Relaxed structures: amorphous SiO2/HfO2 with an oxide layer of 75% Mo and 25% Lu

Each slab has the added oxide between SiO2 below and HfO2 above. Learned potentials melted, quenched and relaxed it. DFT then relaxed only its middle, for up to 12 steps.

A slab (Hf24Lu2Mo6O117Si24), relaxed in r2SCAN:
173
Lattice="10.5 0 0 0 10.5 0 0 0 31" pbc="T T F"
O 8.124 0.929 5.493
O 7.974 6.078 5.637
O 9.106 3.44 5.693
O 7.489 8.835 5.71
O 5.513 0.102 5.806
O 0.269 1.223 5.765
Si 9.298 1.867 6.131
Si 7.098 10.354 6.154
O 2.879 0.58 6.305
O 4.642 2.486 6.398
Si 8.251 4.642 6.415
O 5.643 7.14 6.43
Si 7.268 7.373 6.39
O 6.774 4.021 6.615
O 1.047 9.253 6.569
Si 1.318 0.357 6.685
Si 4.408 0.924 6.689
O 4.247 4.987 6.652
O 2.831 7.26 6.749
Si 5.257 3.793 7.084
Si 4.265 6.544 7.072
Si 1.547 7.996 7.476
O 7.22 0.104 7.766
O 9.171 1.807 7.751
O 9.016 5.047 7.804
O 0.276 7.023 7.758
O 8.074 7.434 7.824
O 1.049 0.831 8.222
O 4.71 0.629 8.279
Si 9.333 6.546 8.378
O 5.75 8.758 8.583
O 5.366 3.629 8.697
O 4.401 6.579 8.694
Si 6.03 10.327 8.82
Si 10.263 1.562 8.903
O 2.059 8.61 8.883
O 0.218 3.08 9.286
O 2.837 3.448 9.256
Si 5.136 7.673 9.596
Si 4.321 3.553 9.894
O 9.406 6.666 10
Si 1.492 3.494 10.14
O 9.746 0.845 10.258
O 6.394 0.079 10.365
Si 2.508 8.738 10.417
O 6.294 7.069 10.523
O 4.071 8.375 10.581
O 1.375 5.01 10.671
O 4.581 2.268 10.842
O 4.424 4.861 10.851
O 2.351 10.269 10.879
O 1.632 2.408 11.343
O 1.718 7.638 11.314
Si 9.103 6.161 11.514
O 8.592 4.676 11.624
Si 1.537 6.12 11.835
Si 9.564 0.827 11.901
Si 1.937 0.919 11.938
Si 6.677 10.355 11.959
Si 6.47 7.325 12.116
O 8.283 10.355 12.187
O 8.064 7.116 12.35
Si 4.592 2.044 12.447
Si 4.344 5.091 12.449
O 0.524 0.359 12.532
O 0.015 6.122 12.488
O 6.153 8.89 12.476
O 9.242 2.182 12.646
O 5.88 1.072 12.746
O 2.813 5.652 12.764
O 5.437 6.254 12.85
O 3.237 1.223 12.896
O 4.612 3.581 13.093
Lu 9.169 3.968 13.453
O 7.344 4.843 14.356
O 0.205 4.293 15.083
O 5.44 3.615 15.883
Mo 6.982 4.442 16.009
O 8.206 3.064 16.061
O 8.811 5.868 16.363
O 1.312 6.565 16.435
Mo 10.473 5.333 16.477
O 6.1 6.107 16.713
O 8.683 10.402 17.175
O 0 1.78 17.326
O 2.877 1.929 17.3
O 1.823 10.012 17.316
O 3.924 7.712 17.504
O 6.376 1.323 17.634
Hf 1.932 8.093 17.664
Lu 4.912 2.727 17.79
O 10.294 8.071 17.813
O 6.6 8.639 17.808
Hf 8.163 1.914 17.852
O 0.059 4.505 18.027
Mo 5.632 7.246 18.032
Mo 1.479 1.237 18.08
O 6.932 3.896 18.061
O 3.191 4.143 18.399
Mo 9.338 9.407 18.476
O 0.037 10.403 19.179
O 6.498 6.338 19.36
O 1.128 2.576 19.554
O 2.1 8.146 19.626
O 8.113 0.54 19.652
O 8.727 2.981 19.663
O 4.235 6.029 19.73
O 2.271 0.514 19.751
O 8.39 8.461 19.78
O 5.085 8.432 19.901
O 5.132 3.46 19.954
O 5.082 0.483 20.098
Hf 7.109 4.371 20.075
Mo 3.329 4.509 20.082
O 1.634 5.377 20.111
O 8.798 5.555 20.082
Hf 10.38 4.264 20.19
Hf 6.737 9.651 20.342
Hf 3.472 9.567 20.447
O 3.194 2.981 21.324
Hf 1.483 1.585 21.408
Hf 8.683 1.627 21.406
Hf 5.097 1.93 21.482
O 6.964 2.842 21.515
Hf 5.165 6.927 21.466
Hf 1.598 7.013 21.48
Hf 8.75 7.083 21.455
O 10.447 8.069 21.472
O 10.339 2.921 21.688
O 6.883 8.138 21.72
O 6.705 5.53 21.839
O 6.92 0.354 21.946
O 10.358 0.424 21.876
O 3.472 5.551 21.942
O 10.435 5.598 21.93
O 3.374 8.147 21.857
O 3.328 0.443 21.978
O 1.622 1.515 23.568
O 5.121 1.522 23.564
O 8.622 1.522 23.566
O 1.625 6.765 23.571
O 5.122 6.774 23.569
O 8.621 6.775 23.572
O 1.624 4.239 23.762
O 5.123 4.247 23.765
O 8.626 4.249 23.759
O 1.622 9.489 23.753
O 5.123 9.496 23.766
O 8.621 9.496 23.765
Hf 3.371 0.109 24.046
Hf 10.373 0.112 24.047
Hf 6.874 5.365 24.05
Hf 6.872 0.113 24.052
Hf 3.372 5.361 24.054
Hf 10.376 5.363 24.053
Hf 5.121 2.774 25.15
Hf 8.623 2.778 25.149
Hf 1.622 2.772 25.153
Hf 1.622 8.027 25.151
Hf 5.122 8.024 25.155
Hf 8.622 8.028 25.156
O 3.371 1.479 25.518
O 6.869 1.484 25.521
O 10.371 1.482 25.519
O 3.375 6.732 25.525
O 6.87 6.734 25.524
O 10.373 6.734 25.524
O 3.37 3.921 25.582
O 6.875 3.925 25.574
O 10.373 3.924 25.579
O 3.367 9.174 25.577
O 6.873 9.176 25.583
O 10.376 9.176 25.576

A slab (Hf24Lu2Mo6O117Si24), relaxed in r2SCAN:
173
Lattice="10.5 0 0 0 10.5 0 0 0 30" pbc="T T F"
O 7.371 4.934 5.083
O 4.651 5.591 5.055
O 1.428 1.684 5.33
O 9.384 2.866 5.325
O 2.756 3.813 5.291
O 6.246 7.569 5.269
O 9.777 0.232 5.594
Si 6.162 5.963 5.572
O 4.251 1.66 5.757
Si 10.389 1.69 5.898
O 6.855 2.518 5.935
Si 8.045 3.649 5.911
Si 3.29 5.213 5.874
O 2.093 6.323 5.886
O 6.211 10.37 5.896
Si 2.782 2.344 5.979
O 8.3 8.687 6.043
O 0.492 8.458 6.233
Si 6.706 8.83 6.215
Si 5.757 1.38 6.37
Si 9.676 9.382 6.478
Si 1.117 7.121 6.924
O 6.214 5.723 7.177
O 8.59 4.231 7.351
O 3.717 4.89 7.404
O 10.267 6.33 7.41
O 10.495 1.789 7.53
O 2.528 2.356 7.598
O 6.161 8.542 7.712
O 5.701 1.542 7.983
O 9.468 9.701 8.049
O 0.676 4.146 8.215
Si 9.78 4.975 8.177
Si 5.046 5.304 8.209
O 2.06 7.514 8.196
Si 1.121 2.605 8.372
O 5.433 3.965 9.066
O 4.855 6.667 9.103
Si 5.802 7.999 9.182
Si 6.151 2.499 9.258
O 1.033 9.652 9.414
O 7.707 2.879 9.597
O 9.099 5.158 9.625
Si 1.889 8.314 9.595
Si 9.901 9.735 9.569
O 1.206 2.071 9.873
O 5.069 9.241 9.905
O 3.365 0.641 9.982
O 7.127 7.603 10
O 9.232 0.468 10.309
O 5.763 1.451 10.439
O 9.578 8.398 10.506
Si 4.784 0.176 10.594
Si 8.459 3.944 10.576
O 1.256 5.197 10.815
Si 2.321 1.497 10.9
O 2.253 8.032 11.058
Si 8.082 8.097 11.199
O 9.796 3.545 11.448
O 3.104 2.814 11.516
O 7.382 4.652 11.558
Si 8.571 0.369 11.845
O 7.602 9.537 11.755
O 1.869 0.55 12.098
O 4.685 10.41 12.202
O 7.926 1.726 12.324
Mo 0.462 5.054 12.299
O 8.181 7.005 12.36
O 9.827 0.13 12.837
O 0.529 6.704 12.802
Lu 0.933 9.152 12.764
Si 7.791 5.502 12.899
Si 3.097 3.322 13.054
O 1.558 3.918 13.333
O 4.187 4.447 13.374
O 9.167 4.824 13.47
Lu 9.483 2.385 13.615
Mo 3.798 0.218 13.793
O 6.527 5.571 13.885
O 3.351 2.014 13.989
O 2.601 9.478 14.137
Si 5.131 5.067 14.576
O 10.483 8.592 14.597
O 4.983 10.447 14.928
O 7.996 2.463 15.083
O 0.254 1.793 15.295
O 4.353 6.184 15.389
O 5.512 3.824 15.567
O 1.468 6.489 16.046
Mo 0.043 7.608 16.064
O 9.106 6.735 16.206
Mo 6.854 2.829 16.371
O 2.704 1.979 16.581
O 6.274 1.355 16.924
Mo 1.049 2.067 16.877
Hf 3.241 6.448 17.056
O 0.644 3.744 17.439
O 0.299 8.694 17.468
O 7.783 3.705 17.622
O 3.858 8.161 17.744
O 3.698 4.748 17.841
O 0.655 0.834 18.145
O 3.413 0.83 19.061
O 1.875 6.248 19.063
O 6.181 8.17 19.245
Hf 4.127 9.447 19.241
O 5.788 2.956 19.281
Hf 0.593 4.576 19.319
O 9.221 5.577 19.262
O 8.894 8.31 19.268
Hf 0.224 9.582 19.292
O 6.065 0.047 19.372
O 8.845 0.201 19.367
O 5.911 5.43 19.421
Hf 4.182 4.152 19.649
Hf 7.582 4.172 19.648
O 2.138 9.069 19.686
O 9.669 3.16 19.885
O 2.082 3.33 19.882
Mo 7.454 9.313 19.917
Hf 2.544 1.472 20.688
Hf 9.18 1.547 20.848
Hf 5.725 1.551 20.786
Hf 5.722 6.795 20.84
Hf 9.261 6.819 20.831
Hf 2.14 7.238 20.788
O 4.086 7.992 20.756
O 0.283 8.179 20.931
O 0.555 0.58 21.02
O 7.476 2.686 21.062
O 4.114 2.704 21.174
O 4.021 5.521 21.215
O 0.515 5.594 21.24
O 4.112 0.146 21.338
O 7.586 5.521 21.306
O 7.489 8.123 21.342
O 7.49 0.155 21.355
O 5.784 1.402 22.945
O 9.293 1.405 22.943
O 2.29 6.652 22.947
O 5.787 6.653 22.947
O 9.291 6.656 22.945
O 2.289 1.403 22.951
O 2.288 4.13 23.141
O 5.785 4.131 23.136
O 9.287 4.133 23.137
O 2.29 9.379 23.139
O 5.786 9.381 23.143
O 9.29 9.385 23.139
Hf 0.541 0.001 23.431
Hf 4.037 -0.001 23.436
Hf 0.537 5.25 23.43
Hf 7.536 5.25 23.43
Hf 4.036 5.251 23.432
Hf 7.538 10.498 23.43
Hf 2.287 2.666 24.532
Hf 5.786 2.664 24.526
Hf 9.287 2.664 24.525
Hf 2.288 7.915 24.53
Hf 5.787 7.914 24.531
Hf 9.289 7.917 24.527
O 0.538 1.375 24.902
O 4.039 1.376 24.905
O 7.538 1.375 24.896
O 0.538 6.627 24.899
O 4.037 6.625 24.902
O 7.539 6.625 24.899
O 0.535 3.816 24.956
O 4.037 3.817 24.958
O 7.534 3.814 24.952
O 0.538 9.068 24.956
O 4.036 9.066 24.963
O 7.538 9.066 24.956

A slab (Hf24Lu2Mo6O117Si24), relaxed in r2SCAN:
173
Lattice="10.5 0 0 0 10.5 0 0 0 31" pbc="T T F"
O 0.847 8.879 5.388
O 0.932 1.259 5.604
O 0.265 6.257 5.715
O 2.784 7.264 5.731
Si 1.23 7.497 6.159
Si 0.783 10.255 6.239
O 1.045 3.868 6.309
O 5.348 8.243 6.341
O 8.918 4.305 6.377
O 4.71 5.647 6.468
Si 10.377 4.962 6.622
Si 4.135 7.156 6.587
Si 1.398 2.364 6.733
O 9.794 10.191 6.836
O 8.168 1.87 6.959
O 2.973 2.084 7.035
O 4.761 0.127 7.125
O 6.418 3.913 7.155
Si 7.937 3.423 7.332
O 7.31 9.97 7.34
O 2.071 10.156 7.258
Si 5.804 9.42 7.409
Si 8.584 0.428 7.583
Si 3.33 0.616 7.664
Si 5.347 4.935 7.784
O 1.03 7.616 7.788
O 0.608 2.029 8.114
O 3.703 7.353 8.146
O 10.328 5.417 8.184
O 4.253 4.157 8.693
O 5.888 6.121 8.806
O 8.192 3.64 8.906
O 5.713 8.797 8.912
Si 0.256 6.779 8.953
O 9.165 0.664 9.105
Si 4.938 7.411 9.203
O 3.46 0.611 9.272
Si 10.496 1.486 9.518
O 9.576 7.754 9.542
O 1.291 6.46 10.111
Si 3.822 3.814 10.249
O 1.069 0.626 10.346
Si 8.763 3.663 10.409
O 2.735 2.646 10.521
O 10.032 2.681 10.498
Si 2.647 1.006 10.605
O 4.79 7.4 10.816
O 9.23 5.122 10.922
O 5.168 3.362 11.012
O 3.262 5.116 11.008
O 7.424 7.576 11.025
Si 8.956 8.05 11.01
O 7.649 3.241 11.495
Si 2.029 6.038 11.492
O 9.019 9.621 11.575
O 3.219 0.2 11.845
Si 6.109 7.103 11.843
Si 6.273 3.889 12.039
O 6.263 5.51 12.141
O 9.83 7.256 12.124
Si 9.909 5.646 12.305
O 2.453 7.307 12.333
O 0.944 5.169 12.368
Lu 3.751 8.815 12.619
O 5.72 8.07 13.031
Mo 9.216 10.025 13.403
O 6.047 3.267 13.514
O 9.105 5.215 13.647
O 0.331 10.388 13.907
O 5.259 0.713 14.219
O 8.269 0.775 14.246
O 8.745 8.551 14.159
Si 5.552 2.289 14.672
O 3.824 8.792 14.873
O 1.533 3.152 15.142
O 4.109 2.774 15.183
O 9.203 3.397 15.431
O 7.231 6.356 15.358
Mo 8.646 5.365 15.492
Mo 5.003 9.9 15.518
O 2.349 0.742 15.641
O 1.248 8.641 15.588
O 6.626 9.192 15.812
O 6.613 2.2 15.869
Si 2.75 2.336 15.881
O 9.762 6.642 15.921
Si 0.189 3.08 16.012
O 3.52 5.413 16.105
Mo 0.899 10.153 16.206
Hf 8.279 8.179 16.3
Hf 8.29 1.312 16.408
O 10.397 1.532 16.415
O 9.438 9.862 16.414
O 4.502 10.466 17.027
O 0.427 3.976 17.339
O 8.312 4.919 17.282
O 2.782 2.632 17.473
Mo 3.769 6.192 17.572
O 5.366 6.904 17.622
O 2.463 7.383 17.843
O 7.323 0.268 17.934
O 1.345 9.986 17.92
O 8.005 7.819 18.115
O 8.291 2.407 18.256
Hf 9.357 4.11 18.748
Hf 1.969 3.528 19.023
O 3.616 4.987 19.012
O 0.215 2.567 19.416
O 0.633 5.18 19.388
Lu 6.423 7.712 19.437
Hf 1.624 8.523 19.357
Mo 7.428 1.093 19.559
O 4.594 8.658 19.744
O 10.257 8.469 19.776
O 5.806 1.726 20.023
O 5.99 5.654 20.352
O 7.669 9.956 20.374
O 2.454 2.018 20.503
O 8.781 4.994 20.495
O 8.637 1.856 20.691
O 2.402 7.013 20.848
O 2.172 9.742 20.754
Hf 4.033 5.534 21.137
Hf 0.174 1.897 21.249
O 2.381 4.403 21.176
Hf 0.74 5.553 21.293
Hf 4.198 1.952 21.401
O 7.635 7.494 21.355
Hf 9.206 8.852 21.377
Hf 3.779 8.885 21.468
Hf 7.44 5.627 21.705
O 4.725 0.142 21.991
O 10.197 0.071 21.958
O 4.938 3.747 21.95
O 10.489 3.704 22.024
O 4.824 7.162 22.069
O 10.245 7.167 22.053
O 3.62 1.938 23.617
O 8.867 1.937 23.613
O 3.615 5.43 23.619
O 8.864 5.43 23.62
O 3.618 8.929 23.62
O 8.866 8.927 23.619
O 0.892 1.933 23.814
O 6.144 1.932 23.809
O 0.89 5.432 23.822
O 6.141 5.431 23.816
O 0.892 8.929 23.817
O 6.142 8.93 23.814
Hf 5.03 0.182 24.102
Hf 10.28 0.182 24.1
Hf 5.026 3.681 24.101
Hf 10.277 3.681 24.106
Hf 5.027 7.179 24.103
Hf 10.277 7.181 24.109
Hf 2.365 1.932 25.201
Hf 7.614 1.932 25.197
Hf 2.363 5.43 25.206
Hf 7.612 5.43 25.204
Hf 2.363 8.93 25.204
Hf 7.612 8.93 25.201
O 1.217 0.182 25.627
O 3.658 0.183 25.572
O 6.467 0.183 25.627
O 8.906 0.184 25.567
O 1.215 3.68 25.633
O 3.655 3.681 25.575
O 6.465 3.68 25.627
O 8.906 3.68 25.577
O 1.214 7.183 25.637
O 3.655 7.18 25.574
O 6.464 7.182 25.629
O 8.905 7.181 25.579
